Relaxed crystal structures

Na2Cu2TiS4 (P42/mcm), relaxed in r2SCAN+rVV10:
{"group": "P4_2/mcm", "cell": {"a": 5.38, "c": 12.165}, "sites": [["Na", "4i", 0.247, 0.247, 0], ["Cu", "4e", 0, 0.5, 0.25], ["Ti", "2b", 0, 0, 0.25], ["S", "8o", 0.2436, 0.2436, 0.3582]]}

Tl2Cu2TiS4 (P42/mcm), relaxed in r2SCAN+rVV10:
{"group": "P4_2/mcm", "cell": {"a": 5.495, "c": 12.87}, "sites": [["Tl", "4i", 0.2508, 0.2508, 0], ["Cu", "4e", 0, 0.5, 0.25], ["Ti", "2b", 0, 0, 0.25], ["S", "8o", 0.2416, 0.2416, 0.3493]]}

Ba2Mg2TiN4 (P42/mcm), relaxed in r2SCAN+rVV10:
{"group": "P4_2/mcm", "cell": {"a": 5.141, "c": 11.424}, "sites": [["Ba", "4i", 0.2581, 0.2581, 0], ["Mg", "4e", 0, 0.5, 0.25], ["Ti", "2b", 0, 0, 0.25], ["N", "8o", 0.2155, 0.2155, 0.3463]]}

BaMg2N2 (I4/mmm), relaxed in r2SCAN+rVV10:
{"group": "I4/mmm", "cell": {"a": 3.689, "c": 11.48}, "sites": [["Ba", "2a", 0, 0, 0], ["Mg", "4d", 0, 0.5, 0.25], ["N", "4e", 0, 0, 0.3391]]}

BaZn2N2 (I4/mmm), relaxed in r2SCAN+rVV10:
{"group": "I4/mmm", "cell": {"a": 3.546, "c": 11.467}, "sites": [["Ba", "2a", 0, 0, 0], ["Zn", "4d", 0, 0.5, 0.25], ["N", "4e", 0, 0, 0.3506]]}
